Relaxed point defects in MgSbF5 (P21/c)

Each is one defect in a periodic cell, named by the atoms that it adds and removes. Nearby atoms may have rearranged, and its site needn't be the most stable one. Unless it was free, the lattice is the bulk crystal's, which may come from another functional.

Sb in place of one F atom (F59Mg12Sb13, charge -2), loosely relaxed in r2SCAN:
84
Lattice="-7.0942 0 -6.8084 0 -9.9672 0 -9.6293 0 7.0354" pbc="T T T"
F -6.816 -0.779 -5.554
Mg -8.062 -4.681 -5.5
Mg -8.201 -9.672 -4.686
Sb -5.231 -7.082 -4.676
F -9.557 -5.601 -4.659
F -6.7 -5.732 -4.563
F -7.59 -3.261 -4.133
F -6.996 -8.385 -3.913
F -9.844 -8.976 -3.629
F -4.052 -8.897 -3.457
F -8.514 -0.964 -3.189
F -11.215 -1.889 -3.135
F -5.591 -1.531 -3.1
F -5.003 -6.6 -2.689
F -10.599 -6.67 -2.581
F -5.937 -4.19 -2.282
Mg -10.206 -0.487 -2.328
F -11.572 -4.304 -2.199
F -8.784 -4.233 -2.167
Sb -12.958 -2.849 -2.122
Sb -7.344 -2.777 -2.132
Mg -4.5 -0.263 -2.092
F -3.1 -4.315 -2.041
F -12.02 -0.074 -1.567
F -6.078 -9.494 -1.253
Mg -4.628 -5.256 -1.27
Sb -1.812 -7.763 -1.188
Mg -10.196 -5.101 -1.072
F -3.218 -9.197 -0.974
Sb -7.33 -7.792 -0.994
F -9.681 -1.949 -1.001
F -14.299 -9.086 -0.905
Sb -12.465 -8.095 -0.907
F -4.151 -1.703 -0.733
F -15.139 -1.695 -0.531
F -3.435 -6.567 -0.406
F -8.78 -6.175 -0.347
F -6.139 -6.005 -0.179
F -0.785 -5.963 -0.236
Sb -9.7 -8.927 0.048
F -11.696 -5.96 -0.038
F -7.526 -3.473 0.1
F -14.77 -6.363 0.172
F -4.871 -4.025 0.276
F -16.254 -3.876 0.388
F -10.501 -3.866 0.435
F -2.197 -3.417 0.475
F -13.242 -3.352 0.602
F -1.548 -8.226 0.743
F -6.697 -8.164 0.937
Sb -9.351 -1.652 1.029
F -7.337 -0.908 1.007
F -12.689 -8.355 1.086
F -2.323 -0.854 1.065
Sb -3.812 -2.185 1.18
Mg -6.537 -4.663 1.258
Mg -11.993 -4.641 1.446
Sb -14.985 -2.229 1.435
F -11.353 -1.082 1.434
F -13.824 -0.625 1.496
F -4.842 -0.364 1.555
F -8.046 -5.338 2.231
Mg -6.527 -9.684 2.288
Sb -3.875 -7.145 2.315
F -13.553 -5.473 2.33
F -5.285 -5.739 2.411
Mg -12.312 -9.743 2.473
Sb -9.277 -7.114 2.518
F -10.881 -5.895 2.53
F -6.16 -3.311 2.754
F -11.61 -3.288 2.928
F -10.878 -8.545 3.14
F -8.174 -9.057 3.259
F -5.455 -8.309 3.265
F -6.955 -1.073 3.76
F -9.71 -1.519 3.997
F -12.514 -1.066 3.975
F -9.107 -6.764 4.591
F -9.916 -4.23 4.635
Sb -11.284 -2.772 4.803
F -7.225 -4.385 4.929
Mg -8.454 -0.235 4.885
F -10.003 -9.323 5.743
Mg -8.735 -5.271 5.829

Sb in place of one F atom (F59Mg12Sb13, charge -4), loosely relaxed in r2SCAN:
84
Lattice="-7.0942 0 -6.8084 0 -9.9672 0 -9.6293 0 7.0354" pbc="T T T"
Mg -8.054 -4.723 -5.578
F -6.879 -0.789 -5.589
Mg -8.256 -9.625 -4.769
F -9.675 -5.244 -4.755
Sb -5.298 -7.11 -4.649
F -6.683 -5.668 -4.554
F -7.694 -3.28 -4.203
F -7.07 -8.286 -4.086
F -9.98 -9.061 -3.749
F -4.454 -9.091 -3.461
F -8.474 -0.845 -3.21
F -11.064 -1.934 -2.977
F -5.741 -1.609 -2.978
F -5.068 -6.628 -2.692
F -10.613 -6.696 -2.449
F -11.595 -4.361 -2.314
F -5.916 -4.125 -2.311
Mg -10.125 -0.39 -2.293
Sb -7.414 -2.808 -2.156
F -8.762 -4.389 -2.058
F -3.164 -4.2 -2.078
Sb -12.87 -2.828 -2.114
Mg -4.652 -0.362 -1.959
F -11.905 -0.038 -1.555
Sb -1.759 -7.859 -1.391
Mg -4.67 -5.28 -1.289
F -3.164 -9.283 -1.17
F -6.261 -9.689 -1.121
Mg -10.294 -5.171 -1.126
F -14.277 -9.193 -0.863
F -9.557 -1.667 -0.875
Sb -12.522 -8.052 -0.802
Sb -7.51 -7.927 -0.691
F -15.22 -1.761 -0.575
F -4.106 -1.785 -0.599
F -3.474 -6.58 -0.509
F -6.244 -5.767 -0.251
F -0.689 -5.986 -0.246
F -11.842 -5.918 -0.071
F -9.029 -6.099 -0.012
F -7.264 -3.227 0.042
F -14.703 -6.401 0.116
F -10.65 -3.771 0.239
F -1.964 -3.372 0.19
F -4.702 -4.034 0.331
Sb -9.922 -8.835 0.363
F -16.121 -3.944 0.389
F -1.605 -8.296 0.605
F -13.323 -3.374 0.672
F -2.353 -0.82 1.006
F -5.221 -8.391 1.08
F -7.476 -0.698 1.102
F -12.852 -8.328 1.232
Mg -6.458 -4.517 1.219
Sb -9.433 -1.529 1.205
Sb -3.585 -2.382 1.271
Mg -11.953 -4.655 1.443
Sb -15.056 -2.279 1.389
F -13.914 -0.656 1.355
F -11.498 -1.138 1.548
F -4.952 -0.895 1.681
F -8.12 -4.808 2.114
Sb -8.785 -6.865 2.183
Mg -6.348 -9.624 2.272
Sb -3.94 -7.156 2.289
F -10.608 -5.799 2.312
F -5.481 -5.846 2.359
F -13.464 -5.552 2.365
Mg -12.59 -9.834 2.541
F -5.997 -3.249 2.742
F -11.535 -3.336 2.899
F -8.018 -9.046 3.228
F -5.371 -8.276 3.43
F -11.358 -8.82 3.573
F -6.855 -1.102 3.795
F -9.651 -1.422 3.854
F -12.826 -1.28 3.919
F -8.993 -6.719 4.454
F -9.973 -4.212 4.721
Sb -11.334 -2.743 4.775
Mg -8.394 -0.22 4.798
F -7.219 -4.325 4.878
F -9.924 -9.327 5.708
Mg -8.702 -5.333 5.76

Sb in place of one F atom (F59Mg12Sb13, charge +3, atomic moments summing to 0.6 μB), loosely relaxed in r2SCAN:
84
Lattice="-7.0942 0 -6.8084 0 -9.9672 0 -9.6293 0 7.0354" pbc="T T T"
Mg -8.126 -4.761 -5.878
F -6.627 -0.554 -5.433
Mg -8.164 -9.653 -4.646
Sb -5.29 -7.307 -4.505
F -9.334 -5.426 -4.431
F -7.858 -3.328 -4.354
F -6.846 -5.573 -4.346
F -4.18 -8.86 -3.651
F -7.026 -8.366 -3.685
F -9.755 -8.973 -3.528
F -11.22 -1.499 -2.895
Sb -7.83 -4.559 -2.814
F -5.68 -1.492 -2.806
F -8.304 -0.855 -2.807
F -5.152 -6.741 -2.575
F -10.696 -6.757 -2.501
F -5.908 -4.23 -2.374
F -11.231 -4.132 -2.283
F -3.193 -4.205 -2.2
Sb -12.818 -2.775 -2.116
Mg -4.364 -0.202 -2.068
Mg -10.164 -0.174 -1.938
Sb -7.171 -1.819 -1.427
F -6.109 -9.491 -1.264
Sb -1.763 -7.798 -1.174
Mg -4.562 -5.224 -1.221
F -11.687 -9.36 -1.061
Sb -13.136 -7.807 -0.965
Sb -7.389 -7.743 -1.002
Mg -10.564 -5.405 -1.005
F -3.357 -9.021 -0.914
F -14.554 -9.182 -0.789
F -8.892 -9.089 -0.836
F -9.441 -1.762 -0.663
F -4.003 -1.673 -0.704
F -15.239 -1.768 -0.563
F -8.992 -6.357 -0.402
F -3.262 -6.365 -0.33
F -0.54 -6.127 -0.331
F -14.617 -6.537 -0.184
F -6.188 -5.999 -0.197
F -11.98 -6.096 0.033
F -5.001 -3.906 0.249
F -2.238 -3.478 0.194
F -16.134 -3.996 0.356
F -10.684 -3.985 0.361
F -7.697 -3.508 0.38
F -13.417 -3.523 0.689
F -1.478 -8.24 0.761
F -7.042 -8.271 0.881
F -12.867 -8.278 0.969
Sb -3.774 -2.244 1.212
F -2.33 -0.83 1.214
F -13.512 -0.886 1.258
F -7.994 -0.878 1.297
F -5.237 -0.773 1.344
Mg -6.499 -4.727 1.384
Sb -9.428 -2.317 1.408
Sb -14.979 -2.239 1.352
F -10.778 -0.819 1.356
Mg -12.161 -4.752 1.568
Mg -12.225 -9.758 2.241
F -8.024 -5.599 2.223
Mg -6.665 -9.784 2.293
Sb -3.837 -7.251 2.381
Sb -9.371 -7.21 2.401
F -5.254 -5.839 2.434
F -13.539 -5.795 2.475
F -10.797 -5.812 2.512
F -6.002 -3.253 2.77
F -11.634 -3.213 2.809
F -5.338 -8.486 3.016
F -10.988 -8.481 3.064
F -8.154 -8.971 3.349
F -9.66 -1.573 3.781
F -12.545 -0.939 3.847
F -6.899 -1.067 3.873
F -9.09 -6.756 4.315
F -9.997 -4.22 4.642
F -7.087 -4.373 4.821
Sb -11.363 -2.755 4.75
Mg -8.569 -0.314 4.844
Mg -8.637 -5.241 5.632
F -10.181 -9.486 5.661

Sb in place of one F atom (F59Mg12Sb13, charge +1, atomic moments summing to 0.5 μB), loosely relaxed in r2SCAN:
84
Lattice="-7.0942 0 -6.8084 0 -9.9672 0 -9.6293 0 7.0354" pbc="T T T"
Mg -8.088 -4.822 -5.691
F -6.711 -0.627 -5.481
F -9.542 -5.663 -4.659
Mg -8.185 -9.683 -4.626
Sb -5.358 -7.278 -4.558
F -6.812 -5.869 -4.565
F -7.776 -3.503 -4.256
F -6.988 -8.448 -3.698
F -9.759 -8.975 -3.569
F -4.065 -8.872 -3.582
F -11.236 -1.545 -2.889
F -8.341 -0.893 -2.882
F -5.69 -1.311 -2.817
F -10.703 -6.77 -2.575
F -5.152 -6.76 -2.634
F -5.655 -4.202 -2.636
F -11.423 -4.187 -2.3
Sb -7.817 -4.195 -2.35
F -3.02 -4.361 -2.127
Sb -12.872 -2.767 -2.103
Mg -10.109 -0.213 -1.993
Mg -4.322 -0.142 -2.045
Sb -7.108 -1.754 -1.379
Mg -4.6 -5.226 -1.338
F -5.831 -9.102 -1.225
Sb -1.759 -7.774 -1.174
F -11.644 -9.377 -1.143
Sb -7.371 -7.69 -1.066
Mg -10.503 -5.389 -1.11
Sb -13.065 -7.823 -0.997
F -3.172 -9.155 -0.864
F -8.84 -9.119 -0.92
F -14.462 -9.222 -0.792
F -3.999 -1.698 -0.693
F -9.582 -1.728 -0.582
F -15.237 -1.774 -0.53
F -3.379 -6.485 -0.426
F -0.625 -6.038 -0.376
F -9.08 -6.409 -0.297
F -14.637 -6.574 -0.225
F -6.163 -6.019 -0.181
F -11.964 -6.054 -0.051
F -5.014 -3.92 0.216
F -10.687 -3.98 0.322
F -2.214 -3.495 0.334
F -16.137 -3.999 0.387
F -7.756 -3.483 0.477
F -13.405 -3.479 0.684
F -1.427 -8.205 0.767
F -12.721 -8.295 0.917
F -7.111 -8.255 0.851
Sb -3.78 -2.278 1.221
F -2.355 -0.855 1.227
Mg -6.5 -4.727 1.379
Sb -15.022 -2.264 1.401
Sb -9.495 -2.287 1.396
F -13.59 -0.858 1.361
F -10.841 -0.769 1.436
F -8.09 -0.84 1.395
F -5.246 -0.761 1.369
Mg -12.165 -4.756 1.511
F -8.003 -5.628 2.233
Mg -12.272 -9.726 2.312
Mg -6.688 -9.743 2.274
Sb -3.847 -7.248 2.284
Sb -9.378 -7.222 2.384
F -5.24 -5.806 2.408
F -13.596 -5.743 2.374
F -10.81 -5.807 2.467
F -11.67 -3.24 2.846
F -6.083 -3.248 2.778
F -10.982 -8.472 3.108
F -5.433 -8.466 3.064
F -8.174 -8.937 3.38
F -9.699 -1.555 3.876
F -12.508 -0.993 3.899
F -6.933 -1.04 3.859
F -9.125 -6.723 4.304
F -9.906 -4.165 4.589
Sb -11.343 -2.777 4.784
F -7.124 -4.372 4.853
Mg -8.546 -0.303 4.867
F -10.09 -9.416 5.69
Mg -8.668 -5.245 5.657

Sb in place of one F atom (F59Mg12Sb13, charge -1, atomic moments summing to 0.6 μB), loosely relaxed in r2SCAN:
84
Lattice="-7.0942 0 -6.8084 0 -9.9672 0 -9.6293 0 7.0354" pbc="T T T"
F -6.812 -0.804 -5.58
Mg -8.055 -4.694 -5.52
Mg -8.178 -9.693 -4.703
Sb -5.225 -7.092 -4.681
F -6.702 -5.749 -4.581
F -9.523 -5.605 -4.645
F -7.586 -3.244 -4.137
F -6.968 -8.424 -3.909
F -9.777 -9.014 -3.583
F -4.053 -8.917 -3.489
F -8.456 -1.021 -3.163
F -11.173 -1.991 -3.127
F -5.665 -1.535 -3.064
F -4.988 -6.619 -2.696
F -10.573 -6.66 -2.569
F -5.92 -4.198 -2.363
Mg -10.201 -0.555 -2.403
Sb -7.29 -2.753 -2.202
F -11.624 -4.323 -2.122
F -8.789 -4.193 -2.13
Sb -12.976 -2.851 -2.119
Mg -4.51 -0.246 -2.099
F -3.107 -4.296 -2.037
F -11.908 -0.015 -1.614
F -6.094 -9.455 -1.272
Mg -4.647 -5.243 -1.285
Sb -1.843 -7.752 -1.171
Sb -7.341 -7.753 -1.051
Mg -10.176 -5.1 -1.076
F -3.23 -9.193 -0.973
F -14.237 -9.118 -0.925
Sb -12.459 -8.043 -0.902
F -9.613 -1.83 -0.909
F -4.151 -1.676 -0.742
F -15.142 -1.711 -0.567
F -3.451 -6.535 -0.376
F -8.808 -6.196 -0.273
F -0.762 -5.974 -0.27
F -6.179 -5.978 -0.2
F -11.634 -5.941 0.025
Sb -9.67 -8.985 0.064
F -14.751 -6.402 0.094
F -5.021 -3.945 0.204
F -16.238 -3.882 0.391
F -7.793 -3.454 0.421
F -10.481 -3.803 0.451
F -2.225 -3.446 0.473
F -13.23 -3.352 0.56
F -1.557 -8.231 0.749
F -6.78 -8.151 0.893
F -7.359 -0.938 1.009
F -12.676 -8.335 1.098
Sb -9.284 -1.864 1.129
F -2.341 -0.884 1.112
Sb -3.852 -2.206 1.164
Mg -6.567 -4.696 1.294
Sb -14.968 -2.241 1.378
F -11.322 -1.118 1.398
F -13.812 -0.638 1.447
Mg -12.004 -4.621 1.471
F -4.858 -0.38 1.576
Mg -6.538 -9.648 2.262
Sb -3.828 -7.138 2.326
F -13.56 -5.478 2.306
Mg -12.307 -9.792 2.442
F -5.195 -5.696 2.354
F -7.963 -5.56 2.355
Sb -9.337 -7.141 2.501
F -10.855 -5.828 2.599
F -6.203 -3.325 2.77
F -11.595 -3.273 2.93
F -10.895 -8.546 3.14
F -5.457 -8.26 3.222
F -8.174 -8.927 3.261
F -6.978 -1.004 3.73
F -9.732 -1.475 4.011
F -12.561 -1.094 3.958
F -9.111 -6.747 4.457
F -9.911 -4.194 4.647
Sb -11.304 -2.755 4.818
F -7.229 -4.366 4.936
Mg -8.453 -0.201 4.878
F -9.981 -9.258 5.743
Mg -8.729 -5.272 5.806

Sb in place of one F atom (F59Mg12Sb13, charge -3, atomic moments summing to 0.5 μB), loosely relaxed in r2SCAN:
84
Lattice="-7.0942 0 -6.8084 0 -9.9672 0 -9.6293 0 7.0354" pbc="T T T"
Mg -8.068 -4.783 -5.574
F -6.814 -0.723 -5.55
Mg -8.248 -9.609 -4.769
F -9.653 -5.532 -4.767
Sb -5.265 -7.133 -4.659
F -6.635 -5.682 -4.581
F -7.725 -3.323 -4.221
F -7.031 -8.282 -4.073
F -9.894 -8.967 -3.687
F -4.433 -9.103 -3.51
F -8.512 -0.86 -3.238
F -11.126 -1.878 -2.964
F -5.713 -1.648 -3.012
F -5.061 -6.654 -2.706
F -10.646 -6.658 -2.571
F -11.583 -4.319 -2.291
F -5.95 -4.17 -2.306
Mg -10.148 -0.369 -2.292
Sb -7.426 -2.834 -2.182
F -8.785 -4.382 -2.108
F -3.178 -4.224 -2.084
Sb -12.89 -2.822 -2.105
Mg -4.641 -0.382 -2.013
Sb -1.806 -7.855 -1.358
F -11.877 -0.05 -1.382
F -6.301 -9.661 -1.262
Mg -4.685 -5.28 -1.269
F -3.233 -9.263 -1.153
Mg -10.277 -5.155 -1.123
Sb -7.522 -7.928 -1.015
F -14.287 -9.149 -0.877
F -9.539 -1.637 -0.878
Sb -12.519 -8.064 -0.805
F -4.164 -1.753 -0.596
F -15.241 -1.749 -0.574
F -3.486 -6.595 -0.51
F -0.644 -6.044 -0.251
F -6.22 -5.805 -0.177
F -8.967 -6.117 -0.098
F -11.779 -5.927 -0.053
F -14.604 -6.431 -0.003
F -7.28 -3.253 -0.004
F -10.615 -3.779 0.265
F -2.057 -3.444 0.275
F -16.161 -3.951 0.372
F -4.699 -4.029 0.35
Sb -9.766 -8.775 0.46
F -1.664 -8.28 0.636
F -13.333 -3.407 0.669
F -2.272 -0.855 0.956
F -7.377 -0.79 1.113
F -12.768 -8.395 1.2
F -5.925 -8.215 1.183
Mg -6.445 -4.48 1.222
Sb -9.37 -1.529 1.186
Sb -3.621 -2.296 1.258
F -13.847 -0.722 1.349
Mg -11.945 -4.652 1.434
Sb -15.067 -2.275 1.382
F -11.411 -1.119 1.537
F -4.809 -0.645 1.69
F -8.161 -4.688 2.098
Sb -4.039 -7.161 2.286
Sb -8.712 -6.732 2.288
F -10.53 -5.868 2.332
Mg -6.403 -9.673 2.367
F -13.4 -5.612 2.357
Mg -12.535 -9.867 2.538
F -5.491 -5.768 2.467
F -6.006 -3.184 2.736
F -11.523 -3.357 2.9
F -8.084 -9.025 3.263
F -5.334 -8.393 3.515
F -11.337 -8.811 3.565
F -6.873 -1.062 3.837
F -9.674 -1.461 3.893
F -12.772 -1.281 3.94
F -9.03 -6.678 4.37
F -9.968 -4.253 4.701
F -7.225 -4.336 4.837
Sb -11.327 -2.783 4.786
Mg -8.443 -0.213 4.834
F -9.958 -9.321 5.755
Mg -8.68 -5.322 5.775

Sb in place of one F atom (F59Mg12Sb13, charge -5, atomic moments summing to 0.5 μB), loosely relaxed in r2SCAN:
84
Lattice="-7.0942 0 -6.8084 0 -9.9672 0 -9.6293 0 7.0354" pbc="T T T"
F -6.823 -0.71 -5.659
Mg -8.063 -4.697 -5.5
Mg -8.245 -9.616 -4.831
F -9.716 -5.247 -4.709
Sb -5.29 -7.127 -4.641
F -6.697 -5.704 -4.52
F -7.71 -3.317 -4.185
F -7.043 -8.345 -4.014
F -9.897 -9.109 -3.761
F -4.332 -8.96 -3.469
F -8.525 -1.026 -3.476
F -5.647 -1.393 -3.144
F -11.128 -2.164 -2.951
F -5.081 -6.64 -2.657
Mg -10.151 -0.56 -2.466
F -10.521 -6.689 -2.433
F -11.78 -4.522 -2.345
F -5.841 -4.055 -2.306
Sb -12.932 -2.917 -2.088
Sb -7.441 -2.727 -2.089
F -3.115 -4.511 -2.039
F -8.748 -4.302 -2.006
Mg -4.589 -0.272 -1.994
F -11.894 -0.101 -1.702
Sb -1.616 -7.825 -1.482
Mg -4.733 -5.27 -1.257
F -6.2 -9.542 -1.183
F -3.122 -9.233 -1.173
Mg -10.349 -5.168 -1.199
F -9.288 -1.746 -1.231
Sb -12.504 -8.069 -0.893
F -14.256 -9.245 -0.831
Sb -7.463 -7.847 -0.734
F -4.234 -1.69 -0.569
F -15.131 -1.763 -0.51
F -6.376 -5.657 -0.305
F -0.8 -5.913 -0.169
F -3.777 -6.49 -0.082
F -11.883 -6.006 -0.099
F -9.095 -6.058 -0.032
F -7.23 -3.149 0.022
Sb -9.865 -8.898 0.134
F -10.805 -3.803 0.102
F -14.746 -6.375 0.155
F -4.724 -3.964 0.329
F -2.023 -3.388 0.257
F -16.175 -3.915 0.404
F -1.462 -8.265 0.58
F -13.381 -3.415 0.73
F -2.305 -0.817 0.843
F -7.289 -0.553 1.042
F -5.326 -8.321 1.074
F -12.772 -8.339 1.193
Mg -6.469 -4.461 1.203
Sb -3.586 -2.308 1.243
Mg -11.985 -4.686 1.395
Sb -9.278 -1.344 1.436
F -13.837 -0.696 1.442
Sb -15.07 -2.25 1.473
F -11.381 -1.065 1.701
F -4.793 -0.729 1.885
Sb -8.81 -6.969 1.951
F -8.107 -4.892 2.025
Sb -3.895 -7.108 2.103
F -10.631 -5.807 2.219
F -5.414 -5.816 2.226
Mg -6.303 -9.582 2.387
F -13.462 -5.606 2.379
Mg -12.51 -9.773 2.559
F -6.086 -3.259 2.745
F -11.638 -3.371 2.9
F -7.971 -9.037 3.324
F -5.374 -8.204 3.445
F -11.248 -8.726 3.577
F -6.9 -1.159 3.813
F -12.716 -1.16 3.985
F -9.734 -1.626 4.243
F -10.011 -4.293 4.689
F -9.319 -6.945 4.82
Sb -11.408 -2.869 4.797
Mg -8.381 -0.285 4.848
F -7.333 -4.388 4.872
F -9.933 -9.339 5.679
Mg -8.794 -5.353 5.83

Sb in place of one Mg atom (F60Mg11Sb13, charge +3), loosely relaxed in r2SCAN:
84
Lattice="-7.0942 0 -6.8084 0 -9.9672 0 -9.6293 0 7.0354" pbc="T T T"
Mg -8.058 -4.778 -5.56
F -6.732 -0.311 -5.483
Sb -8.287 -9.633 -4.659
F -9.699 -5.451 -4.693
Sb -5.201 -7.093 -4.631
F -6.795 -5.864 -4.484
F -7.581 -3.356 -4.116
F -9.84 -9.086 -3.654
F -4.24 -9.012 -3.697
F -7.191 -8.587 -3.541
F -8.47 -1.04 -3.359
F -5.782 -1.568 -2.854
F -11.276 -1.478 -2.806
F -4.958 -6.685 -2.673
F -10.627 -6.74 -2.6
F -5.848 -4.218 -2.233
F -11.394 -4.134 -2.235
Sb -7.335 -2.944 -2.17
F -3.093 -4.384 -2.106
Sb -12.886 -2.781 -2.122
Mg -4.486 -0.269 -2.094
F -8.563 -4.604 -1.988
Mg -10.187 -0.278 -1.76
Sb -1.827 -7.591 -1.615
F -8.678 -9.214 -1.157
F -5.868 -9.2 -1.159
F -3.043 -9.127 -1.213
Mg -10.205 -5.294 -1.161
Mg -4.567 -5.293 -1.227
F -11.573 -9.198 -1.014
Sb -13.014 -7.707 -0.963
Sb -7.315 -7.708 -1.004
F -14.385 -9.171 -0.807
F -4.024 -1.724 -0.658
F -9.623 -1.753 -0.594
F -15.308 -1.743 -0.484
F -3.381 -6.576 -0.392
F -0.666 -6.033 -0.339
F -9.05 -6.629 -0.227
F -14.624 -6.493 -0.094
F -11.783 -6.021 -0.097
F -6.094 -5.993 -0.055
F -10.467 -4 0.389
F -4.93 -3.911 0.367
F -2.142 -3.414 0.421
F -16.005 -4.04 0.492
F -7.683 -3.402 0.478
F -13.316 -3.53 0.605
F -7.138 -8.231 0.904
F -2.231 -0.67 0.937
F -12.77 -8.171 0.994
F -1.441 -8.125 1.04
F -13.419 -0.949 1.144
Sb -3.865 -2.361 1.22
F -7.96 -0.764 1.205
Sb -14.804 -2.393 1.323
Mg -6.594 -4.696 1.407
Sb -9.34 -2.195 1.352
F -5.21 -0.783 1.406
Mg -11.954 -4.747 1.459
F -10.723 -0.642 1.453
F -8.088 -5.656 2.204
Mg -12.301 -9.784 2.303
Mg -6.655 -9.742 2.289
Sb -3.97 -7.02 2.281
F -13.571 -5.563 2.284
Sb -9.356 -7.247 2.363
F -10.844 -5.895 2.546
F -5.375 -5.694 2.565
F -6.024 -3.2 2.74
F -11.628 -3.272 2.822
F -5.432 -8.403 3.07
F -11.127 -8.527 3.315
F -8.177 -8.91 3.361
F -12.654 -1.12 3.814
F -7.002 -1.042 3.84
F -9.811 -1.419 4.032
F -9.135 -6.732 4.312
F -9.906 -4.12 4.643
F -7.139 -4.395 4.82
Sb -11.385 -2.754 4.755
Mg -8.554 -0.197 4.896
Mg -8.696 -5.254 5.674
F -10.024 -9 5.768

Sb in place of one Mg atom (F60Mg11Sb13, charge +1), loosely relaxed in r2SCAN:
84
Lattice="-7.0942 0 -6.8084 0 -9.9672 0 -9.6293 0 7.0354" pbc="T T T"
F -6.686 -0.979 -5.94
Mg -8.035 -4.685 -5.523
Sb -8.049 -9.808 -4.593
Sb -5.256 -7.037 -4.555
F -9.544 -5.584 -4.649
F -6.651 -5.613 -4.491
F -7.604 -3.245 -4.089
F -4.251 -8.976 -3.678
F -7.033 -8.043 -3.656
F -9.737 -9.035 -3.557
F -5.903 -1.383 -3.001
F -8.767 -1.249 -3.041
F -11.38 -1.458 -2.875
F -10.631 -6.731 -2.566
F -4.961 -6.634 -2.622
F -5.802 -4.11 -2.303
F -11.384 -4.149 -2.248
F -3.076 -4.376 -2.057
Sb -7.336 -2.855 -2.143
Sb -12.902 -2.804 -2.128
Mg -4.519 -0.251 -2.116
F -8.598 -4.495 -1.994
Mg -10.153 -0.297 -1.9
F -5.94 -9.234 -1.212
Sb -1.793 -7.716 -1.227
Mg -10.204 -5.274 -1.156
Mg -4.608 -5.23 -1.205
F -11.552 -9.243 -1.069
F -8.708 -9.234 -1.066
F -3.152 -9.183 -1.13
Sb -12.983 -7.722 -0.974
Sb -7.367 -7.713 -1.023
F -14.362 -9.183 -0.819
F -14.967 -1.896 -0.661
F -4.117 -1.736 -0.712
F -9.706 -1.748 -0.563
F -3.443 -6.54 -0.328
F -9.068 -6.598 -0.238
F -14.602 -6.495 -0.16
F -0.623 -5.981 -0.237
F -11.772 -6.02 -0.093
F -6.18 -5.957 -0.129
F -4.98 -3.916 0.326
F -10.446 -4.02 0.411
F -16.086 -3.926 0.418
F -13.184 -3.523 0.505
F -7.741 -3.423 0.548
F -2.183 -3.405 0.457
F -1.534 -8.217 0.777
F -7.121 -8.228 0.896
F -12.709 -8.189 0.965
F -2.427 -0.74 1.056
Sb -3.891 -2.268 1.209
F -13.448 -0.858 1.191
F -7.968 -0.775 1.194
Sb -14.771 -2.379 1.284
Mg -6.574 -4.729 1.406
Sb -9.364 -2.198 1.361
F -5.234 -0.685 1.352
Mg -11.973 -4.743 1.462
F -10.726 -0.611 1.523
F -8.044 -5.705 2.241
Mg -12.297 -9.721 2.331
Mg -6.679 -9.711 2.276
Sb -3.857 -7.13 2.311
F -13.552 -5.498 2.324
Sb -9.411 -7.269 2.434
F -5.257 -5.744 2.452
F -10.82 -5.841 2.561
F -6.08 -3.259 2.739
F -11.648 -3.256 2.852
F -5.431 -8.417 3.087
F -11.106 -8.452 3.278
F -8.198 -8.934 3.382
F -12.654 -1.085 3.839
F -7 -1.048 3.782
F -9.773 -1.496 4.056
F -9.143 -6.739 4.355
F -9.94 -4.143 4.649
F -7.153 -4.435 4.813
Sb -11.389 -2.755 4.785
Mg -8.502 -0.281 4.917
F -10.004 -9.232 5.747
Mg -8.704 -5.245 5.691

Sb in place of one Mg atom (F60Mg11Sb13, charge +2, atomic moments summing to 0.9 μB), loosely relaxed in r2SCAN:
84
Lattice="-7.0942 0 -6.8084 0 -9.9672 0 -9.6293 0 7.0354" pbc="T T T"
Mg -8.041 -4.733 -5.526
F -6.558 -0.496 -5.549
Sb -8.212 -9.704 -4.692
F -9.629 -5.52 -4.669
Sb -5.213 -7.074 -4.599
F -6.753 -5.792 -4.471
F -7.603 -3.28 -4.108
F -4.225 -8.982 -3.687
F -9.827 -9.029 -3.617
F -7.108 -8.415 -3.636
F -8.629 -1.08 -3.179
F -5.848 -1.479 -2.909
F -11.325 -1.485 -2.848
F -4.987 -6.67 -2.655
F -10.646 -6.725 -2.581
F -5.839 -4.164 -2.278
F -11.396 -4.132 -2.241
Sb -7.34 -2.894 -2.155
F -3.098 -4.376 -2.105
Sb -12.896 -2.782 -2.125
Mg -4.51 -0.259 -2.106
F -8.589 -4.547 -2.004
Mg -10.145 -0.276 -1.886
Sb -1.793 -7.691 -1.332
F -5.899 -9.208 -1.177
F -3.102 -9.19 -1.161
Mg -10.206 -5.279 -1.16
Mg -4.597 -5.263 -1.23
F -11.543 -9.221 -1.063
F -8.695 -9.211 -1.104
Sb -12.982 -7.726 -0.975
Sb -7.342 -7.701 -1.025
F -14.347 -9.194 -0.827
F -4.109 -1.76 -0.705
F -9.662 -1.734 -0.6
F -15.19 -1.783 -0.526
F -3.423 -6.561 -0.387
F -0.639 -5.984 -0.275
F -9.052 -6.604 -0.238
F -14.617 -6.51 -0.113
F -11.771 -6.016 -0.087
F -6.146 -5.984 -0.097
F -4.961 -3.934 0.343
F -10.469 -3.994 0.391
F -2.177 -3.447 0.424
F -16.024 -3.986 0.492
F -7.719 -3.414 0.504
F -13.271 -3.523 0.582
F -1.545 -8.166 0.811
F -7.134 -8.222 0.892
F -2.319 -0.806 0.916
F -12.731 -8.189 0.981
Sb -3.88 -2.333 1.191
F -13.376 -0.923 1.16
F -7.943 -0.772 1.184
Sb -14.765 -2.362 1.333
Sb -9.352 -2.178 1.336
Mg -6.595 -4.714 1.402
F -5.188 -0.715 1.389
Mg -11.964 -4.744 1.463
F -10.698 -0.596 1.489
F -8.08 -5.67 2.23
Mg -12.275 -9.746 2.33
Mg -6.66 -9.722 2.272
Sb -3.932 -7.065 2.296
F -13.563 -5.553 2.299
Sb -9.393 -7.255 2.421
F -5.336 -5.708 2.524
F -10.839 -5.862 2.566
F -6.064 -3.227 2.745
F -11.632 -3.264 2.834
F -5.447 -8.397 3.087
F -11.101 -8.483 3.319
F -8.188 -8.925 3.365
F -12.663 -1.109 3.819
F -7 -1.047 3.805
F -9.797 -1.46 4.036
F -9.134 -6.736 4.35
F -9.916 -4.123 4.661
F -7.141 -4.417 4.831
Sb -11.39 -2.757 4.767
Mg -8.524 -0.242 4.893
Mg -8.694 -5.244 5.701
F -9.993 -9.184 5.789
